Relaxed structures from a DFT study of these cases:
- Mo(CO)6 adsorbed on bare NiAl(110)
- the reaction Mo(CO)6 → Mo(CO)5* + CO* on bare NiAl(110)

They can include metastable forms and reference structures, such as a clean host or a free molecule. Learned potentials proposed many of the starting structures, and made any amorphous part.

A slab (Al32C6MoNi32O6), relaxed in r2SCAN+rVV10 with the first 32 atoms held:
77
Lattice="11.4299 0 0 -5.7149 8.0822 0 0 0 27.5" pbc="T T F"
Al 1.429 0 6
Al 4.286 0 6
Al 7.144 0 6
Al 10.001 0 6
Ni 0 2.021 6
Ni 2.858 2.021 6
Ni 5.715 2.021 6
Ni 8.572 2.021 6
Al -1.429 4.041 6
Al 1.429 4.041 6
Al 4.286 4.041 6
Al 7.144 4.041 6
Ni -2.858 6.062 6
Ni 0 6.062 6
Ni 2.858 6.062 6
Ni 5.715 6.062 6
Ni 0 0 8.021
Ni 2.858 0 8.021
Ni 5.715 0 8.021
Ni 8.572 0 8.021
Al -1.429 2.021 8.021
Al 1.429 2.021 8.021
Al 4.286 2.021 8.021
Al 7.144 2.021 8.021
Ni -2.858 4.041 8.021
Ni 0 4.041 8.021
Ni 2.858 4.041 8.021
Ni 5.715 4.041 8.021
Al -4.286 6.062 8.021
Al -1.429 6.062 8.021
Al 1.429 6.062 8.021
Al 4.286 6.062 8.021
Al 1.429 0 10.04
Al 4.287 0 10.041
Al 7.143 0 10.039
Al 10.001 0.001 10.037
Ni 0 2.021 10.01
Ni 2.859 2.02 10.01
Ni 5.714 2.02 10.011
Ni 8.571 2.021 10.01
Al -1.429 4.042 10.038
Al 1.428 4.042 10.038
Al 4.286 4.041 10.038
Al 7.144 4.042 10.039
Ni -2.857 6.063 10.012
Ni 0 6.062 10.011
Ni 2.857 6.062 10.01
Ni 5.715 6.062 10.01
Ni 2.857 0.001 11.944
Ni 5.717 0.001 11.945
Ni 8.573 0 11.943
Ni 11.427 0 11.943
Ni -2.856 4.041 11.942
Ni -0.002 4.041 11.942
Ni 2.857 4.041 11.939
Ni 5.715 4.041 11.94
Al -1.429 2.02 12.128
Al 1.429 2.021 12.131
Al 4.286 2.021 12.138
Al 7.143 2.021 12.132
Al -4.287 6.062 12.136
Al -1.428 6.062 12.135
Al 1.429 6.062 12.136
Al 4.286 6.061 12.131
O 4.27 6.18 15.421
O 0.934 2.057 15.452
O 7.699 2.099 15.47
C 0.082 1.586 16.049
C 4.286 7.145 16.033
C 8.547 1.614 16.062
Mo 10.026 0.752 17.198
C -1.379 2.425 18.392
C 2.86 8.005 18.393
C 5.753 7.971 18.381
O -4.88 7.489 19.04
O -1.367 3.352 19.058
O 2.058 7.542 19.06

A slab (Al32C6MoNi32O6), relaxed in r2SCAN+rVV10 with the first 32 atoms held:
77
Lattice="11.4299 0 0 -5.7149 8.0822 0 0 0 27.5" pbc="T T F"
Al 1.429 0 6
Al 4.286 0 6
Al 7.144 0 6
Al 10.001 0 6
Ni 0 2.021 6
Ni 2.858 2.021 6
Ni 5.715 2.021 6
Ni 8.572 2.021 6
Al -1.429 4.041 6
Al 1.429 4.041 6
Al 4.286 4.041 6
Al 7.144 4.041 6
Ni -2.858 6.062 6
Ni 0 6.062 6
Ni 2.858 6.062 6
Ni 5.715 6.062 6
Ni 0 0 8.021
Ni 2.858 0 8.021
Ni 5.715 0 8.021
Ni 8.572 0 8.021
Al -1.429 2.021 8.021
Al 1.429 2.021 8.021
Al 4.286 2.021 8.021
Al 7.144 2.021 8.021
Ni -2.858 4.041 8.021
Ni 0 4.041 8.021
Ni 2.858 4.041 8.021
Ni 5.715 4.041 8.021
Al -4.286 6.062 8.021
Al -1.429 6.062 8.021
Al 1.429 6.062 8.021
Al 4.286 6.062 8.021
Al 4.296 0.008 10.023
Al 7.145 0.014 9.996
Ni -0.006 2.035 9.995
Ni 2.859 2.021 10.022
Ni 8.58 2.044 10.035
Al -1.444 4.046 10.036
Al 1.422 4.037 10.002
Al 4.28 4.044 10.047
Ni -2.853 6.045 10.045
Ni 0.005 6.046 10.017
Ni 2.827 6.071 9.978
Al -4.292 8.075 9.993
Al 4.286 8.062 10.007
Ni 5.719 2.049 10.113
Al 7.166 4.04 10.127
Ni 5.752 6.025 10.08
Ni 5.785 0.046 11.909
Ni 2.767 4.045 11.903
Ni 5.748 8.022 11.899
Ni -2.917 8.064 11.89
Ni 2.818 8.078 11.91
Al 10.043 1.86 12.042
Ni -0.008 4.056 11.993
Al 1.402 1.987 12.096
Al 7.224 2.078 12.148
Ni 5.534 4.012 12.105
Al 1.426 6.084 12.145
Al 4.206 6.086 12.051
Al -1.383 6.211 12.087
Al 4.18 1.919 12.205
Al -4.233 6.009 12.195
Ni -2.514 4.034 12.278
C -1.031 3.789 13.512
C 5.253 3.271 13.819
O 4.43 2.395 14.095
Mo 6.927 4.332 14.437
O -0.863 3.62 14.664
C 6.101 6.177 14.736
C 7.855 2.553 14.914
O 5.683 7.16 15.154
C -2.93 5.314 15.336
O 8.351 1.648 15.409
O -2.153 5.927 15.903
C 6.043 4.033 16.199
O 5.489 3.841 17.179

A slab (Al32C6MoNi32O6), relaxed in r2SCAN+rVV10 with the first 32 atoms held:
77
Lattice="11.4299 0 0 -5.7149 8.0822 0 0 0 27.5" pbc="T T F"
Al 1.429 0 6
Al 4.286 0 6
Al 7.144 0 6
Al 10.001 0 6
Ni 0 2.021 6
Ni 2.858 2.021 6
Ni 5.715 2.021 6
Ni 8.572 2.021 6
Al -1.429 4.041 6
Al 1.429 4.041 6
Al 4.286 4.041 6
Al 7.144 4.041 6
Ni -2.858 6.062 6
Ni 0 6.062 6
Ni 2.858 6.062 6
Ni 5.715 6.062 6
Ni 0 0 8.021
Ni 2.858 0 8.021
Ni 5.715 0 8.021
Ni 8.572 0 8.021
Al -1.429 2.021 8.021
Al 1.429 2.021 8.021
Al 4.286 2.021 8.021
Al 7.144 2.021 8.021
Ni -2.858 4.041 8.021
Ni 0 4.041 8.021
Ni 2.858 4.041 8.021
Ni 5.715 4.041 8.021
Al -4.286 6.062 8.021
Al -1.429 6.062 8.021
Al 1.429 6.062 8.021
Al 4.286 6.062 8.021
Al 1.429 0 10.039
Al 4.287 0 10.04
Al 7.143 0 10.04
Al 10 0.001 10.038
Ni 0 2.02 10.01
Ni 2.859 2.02 10.01
Ni 5.715 2.02 10.012
Ni 8.571 2.02 10.01
Al -1.429 4.04 10.039
Al 1.428 4.041 10.038
Al 4.287 4.041 10.039
Al 7.143 4.041 10.038
Ni -2.857 6.062 10.012
Ni 0 6.062 10.01
Ni 2.856 6.062 10.011
Ni 5.715 6.062 10.008
Ni 2.858 0 11.943
Ni 5.715 0 11.945
Ni 11.428 0.001 11.942
Ni -2.859 4.042 11.942
Ni 0 4.041 11.94
Ni 2.857 4.041 11.939
Ni 5.716 4.042 11.943
Ni 2.858 8.081 11.943
Al -1.428 2.02 12.136
Al 1.429 2.022 12.131
Al 4.286 2.021 12.137
Al 7.144 2.021 12.135
Al -4.289 6.064 12.127
Al -1.428 6.062 12.133
Al 1.428 6.061 12.137
Al 4.287 6.061 12.131
O 1.498 1.768 15.411
O 4.332 6.216 15.412
O -2.501 5.554 15.531
C 1.34 0.816 16.023
C 5.223 6.588 16.023
C -3.282 6.161 16.101
Mo -4.651 7.235 17.196
C 11.158 0.21 18.343
C 6.506 5.603 18.414
C -3.123 7.872 18.413
O 10.419 0.797 18.984
O 3.439 0.141 19.092
O 6.354 4.701 19.095

A slab (Al32C6MoNi32O6), relaxed in r2SCAN+rVV10 with the first 32 atoms held:
77
Lattice="11.4299 0 0 -5.7149 8.0822 0 0 0 27.5" pbc="T T F"
Al 1.429 0 6
Al 4.286 0 6
Al 7.144 0 6
Al 10.001 0 6
Ni 0 2.021 6
Ni 2.858 2.021 6
Ni 5.715 2.021 6
Ni 8.572 2.021 6
Al -1.429 4.041 6
Al 1.429 4.041 6
Al 4.286 4.041 6
Al 7.144 4.041 6
Ni -2.858 6.062 6
Ni 0 6.062 6
Ni 2.858 6.062 6
Ni 5.715 6.062 6
Ni 0 0 8.021
Ni 2.858 0 8.021
Ni 5.715 0 8.021
Ni 8.572 0 8.021
Al -1.429 2.021 8.021
Al 1.429 2.021 8.021
Al 4.286 2.021 8.021
Al 7.144 2.021 8.021
Ni -2.858 4.041 8.021
Ni 0 4.041 8.021
Ni 2.858 4.041 8.021
Ni 5.715 4.041 8.021
Al -4.286 6.062 8.021
Al -1.429 6.062 8.021
Al 1.429 6.062 8.021
Al 4.286 6.062 8.021
Al 7.144 0.015 10.001
Ni 0 2.017 10.03
Ni 2.857 2.017 10.03
Al -1.421 4.043 10.046
Al 1.429 4.041 9.994
Al 4.278 4.043 10.047
Ni 0.016 6.074 9.991
Ni 2.841 6.074 9.991
Al -4.286 8.066 10.002
Al -1.436 8.069 10.013
Al 4.294 8.069 10.013
Ni 5.674 2.037 10.075
Ni 8.614 2.037 10.074
Al 7.144 4.022 10.06
Ni -2.862 6.018 10.069
Ni 5.72 6.018 10.069
Ni 5.722 0.002 11.899
Ni 8.565 0.002 11.899
Ni 0.068 4.058 11.9
Ni 2.789 4.058 11.9
Ni -5.689 8.048 11.908
Ni -2.883 8.049 11.908
Al 7.144 1.968 12.042
Al 1.429 1.997 12.113
Ni -2.757 4.052 12.096
Ni 5.616 4.053 12.096
Al -4.286 6.072 12.147
Al -1.367 6.11 12.091
Al 1.429 6.089 12.147
Al 4.225 6.11 12.091
Al -1.342 1.919 12.204
Al 4.199 1.92 12.204
C -2.353 3.365 13.694
C 5.213 3.365 13.695
O -1.566 2.523 14.127
O 4.423 2.524 14.125
Mo 7.142 4.144 14.572
C -4.286 6.211 14.73
C 7.142 2.182 15.181
O -4.284 7.246 15.23
O 7.144 1.165 15.695
C -2.893 4.37 15.997
C 5.748 4.382 15.994
O -2.114 4.47 16.826
O 4.968 4.496 16.821

A slab (Al32C6MoNi32O6), relaxed in r2SCAN+rVV10 with the first 32 atoms held:
77
Lattice="11.4299 0 0 -5.7149 8.0822 0 0 0 27.5" pbc="T T F"
Al 1.429 0 6
Al 4.286 0 6
Al 7.144 0 6
Al 10.001 0 6
Ni 0 2.021 6
Ni 2.858 2.021 6
Ni 5.715 2.021 6
Ni 8.572 2.021 6
Al -1.429 4.041 6
Al 1.429 4.041 6
Al 4.286 4.041 6
Al 7.144 4.041 6
Ni -2.858 6.062 6
Ni 0 6.062 6
Ni 2.858 6.062 6
Ni 5.715 6.062 6
Ni 0 0 8.021
Ni 2.858 0 8.021
Ni 5.715 0 8.021
Ni 8.572 0 8.021
Al -1.429 2.021 8.021
Al 1.429 2.021 8.021
Al 4.286 2.021 8.021
Al 7.144 2.021 8.021
Ni -2.858 4.041 8.021
Ni 0 4.041 8.021
Ni 2.858 4.041 8.021
Ni 5.715 4.041 8.021
Al -4.286 6.062 8.021
Al -1.429 6.062 8.021
Al 1.429 6.062 8.021
Al 4.286 6.062 8.021
Al 4.293 0.003 10.047
Al 10.016 0.005 10.037
Ni -0.005 2.003 10.045
Ni 5.746 2.03 9.977
Ni 8.567 2.005 10.017
Al -1.439 4.048 10.023
Al 1.435 4.033 9.993
Al 4.286 4.02 10.008
Al 7.142 4.055 9.996
Ni -0.001 6.062 10.022
Ni 2.863 6.075 9.996
Ni 5.708 6.086 10.035
Al 1.435 8.078 10.003
Ni 2.82 1.983 10.08
Ni -2.861 6.09 10.114
Al -4.308 8.081 10.127
Ni 5.805 0.003 11.904
Ni 0.059 4.023 11.89
Ni 2.825 3.981 11.899
Ni 5.755 4.036 11.91
Ni 8.502 4.087 11.909
Ni 8.581 0.014 11.994
Al 4.244 5.901 12.042
Al 4.367 2.045 12.051
Al 7.147 2.042 12.146
Al -1.474 2.169 12.087
Al 1.455 6.027 12.096
Al 7.064 6.119 12.147
Ni -2.674 8.053 12.106
Al 1.375 1.967 12.195
Al -1.322 5.959 12.206
Ni 5.373 8.075 12.277
C 3.893 7.828 13.512
C -2.396 7.31 13.817
O -1.574 6.433 14.093
Mo 1.647 0.292 14.438
C 2.476 2.134 14.736
O 3.724 7.657 14.663
C 6.438 6.592 14.917
O 2.899 3.116 15.152
C 0.073 1.271 15.34
O 5.949 5.683 15.413
O -0.704 1.884 15.906
C -3.18 8.075 16.197
O -2.623 7.883 17.175

A slab (Al32C6MoNi32O6), relaxed in r2SCAN+rVV10 with the first 32 atoms held:
77
Lattice="11.4299 0 0 -5.7149 8.0822 0 0 0 27.5" pbc="T T F"
Al 1.429 0 6
Al 4.286 0 6
Al 7.144 0 6
Al 10.001 0 6
Ni 0 2.021 6
Ni 2.858 2.021 6
Ni 5.715 2.021 6
Ni 8.572 2.021 6
Al -1.429 4.041 6
Al 1.429 4.041 6
Al 4.286 4.041 6
Al 7.144 4.041 6
Ni -2.858 6.062 6
Ni 0 6.062 6
Ni 2.858 6.062 6
Ni 5.715 6.062 6
Ni 0 0 8.021
Ni 2.858 0 8.021
Ni 5.715 0 8.021
Ni 8.572 0 8.021
Al -1.429 2.021 8.021
Al 1.429 2.021 8.021
Al 4.286 2.021 8.021
Al 7.144 2.021 8.021
Ni -2.858 4.041 8.021
Ni 0 4.041 8.021
Ni 2.858 4.041 8.021
Ni 5.715 4.041 8.021
Al -4.286 6.062 8.021
Al -1.429 6.062 8.021
Al 1.429 6.062 8.021
Al 4.286 6.062 8.021
Al 7.132 0.007 10.01
Ni 0.03 2.028 9.97
Ni 2.855 1.996 9.979
Al -1.418 4.04 10.017
Al 4.261 4.047 10.002
Al 1.432 4.054 9.992
Ni 5.72 6.036 10.038
Ni 0.007 6.075 9.99
Ni 2.875 6.091 10.029
Al -1.428 8.075 10.009
Al 10.052 0.003 10.083
Ni 8.545 2.025 10.061
Ni 5.708 2.05 10.084
Al 7.128 4.035 10.101
Ni -2.877 6.027 10.079
Al -4.319 8.066 10.088
Ni 5.708 0.002 11.933
Ni 8.527 0.014 11.904
Ni 0.051 4.032 11.901
Ni 2.804 4.043 11.902
Ni -2.797 8.064 11.915
Al -1.36 1.999 12.005
Ni -2.655 4.128 12.048
Al 1.459 2.025 12.053
Al 4.223 1.966 12.14
Ni 5.467 3.999 12.054
Al -4.248 6.084 12.117
Al -1.34 6.095 12.141
Al 1.407 6.08 12.121
Al 4.226 6.113 12.134
Al 7.113 1.93 12.182
Ni -5.683 8.075 12.452
C 7.012 4.144 13.072
O 7.761 3.133 13.509
C 0.216 0.79 14.002
Mo 5.752 5.523 14.412
C 3.81 4.927 14.616
O 0.345 1.277 15.039
O 2.782 4.6 15.012
C -3.844 6.216 15.013
O -2.88 6.598 15.495
C 6.026 3.98 15.613
C 5.126 6.705 15.919
O 6.178 3.058 16.275
O 4.779 7.323 16.816

A slab (Al32C6MoNi32O6), relaxed in r2SCAN+rVV10 with the first 32 atoms held:
77
Lattice="11.4299 0 0 -5.7149 8.0822 0 0 0 27.5" pbc="T T F"
Al 1.429 0 6
Al 4.286 0 6
Al 7.144 0 6
Al 10.001 0 6
Ni 0 2.021 6
Ni 2.858 2.021 6
Ni 5.715 2.021 6
Ni 8.572 2.021 6
Al -1.429 4.041 6
Al 1.429 4.041 6
Al 4.286 4.041 6
Al 7.144 4.041 6
Ni -2.858 6.062 6
Ni 0 6.062 6
Ni 2.858 6.062 6
Ni 5.715 6.062 6
Ni 0 0 8.021
Ni 2.858 0 8.021
Ni 5.715 0 8.021
Ni 8.572 0 8.021
Al -1.429 2.021 8.021
Al 1.429 2.021 8.021
Al 4.286 2.021 8.021
Al 7.144 2.021 8.021
Ni -2.858 4.041 8.021
Ni 0 4.041 8.021
Ni 2.858 4.041 8.021
Ni 5.715 4.041 8.021
Al -4.286 6.062 8.021
Al -1.429 6.062 8.021
Al 1.429 6.062 8.021
Al 4.286 6.062 8.021
Al 1.428 0.003 10.016
Al 10.002 0.007 10.019
Ni 0.012 2.045 10.038
Ni 2.86 2.021 9.989
Ni 5.726 2.019 10.035
Ni 8.549 2.035 10.032
Al 4.303 4.041 10.037
Ni -2.879 6.047 10.033
Ni 0.011 6.036 10.038
Ni 2.858 6.06 9.989
Ni 5.726 6.062 10.034
Al -1.427 8.075 10.02
Al 1.427 8.079 10.015
Al -1.427 4.041 10.066
Al 1.42 4.041 10.052
Al 7.132 4.041 10.059
Ni 5.731 0.01 11.92
Ni 8.556 0.019 11.92
Ni 2.883 4.041 11.913
Ni -5.701 8.072 11.92
Ni -2.872 8.063 11.92
Ni 5.689 4.043 12.008
Ni 8.551 4.042 11.987
Al 1.465 1.978 12.096
Al 4.256 1.998 12.088
Al 10.004 1.978 12.055
Al -1.425 6.103 12.055
Al 1.464 6.104 12.097
Al 4.256 6.085 12.087
Al 7.133 2.034 12.208
Ni 0.023 4.04 12.152
Al 7.133 6.049 12.205
C 0.1 4.039 13.897
Mo 7.144 4.027 14.595
C 5.696 2.605 14.875
C 8.582 2.595 14.859
C 5.67 5.423 14.868
C -2.859 5.472 14.855
O 0.157 4.038 15.043
O 9.368 1.833 15.203
O 4.893 1.868 15.231
O 4.852 6.147 15.221
O -2.075 6.237 15.2
C 7.163 4.028 16.579
O 7.175 4.028 17.723
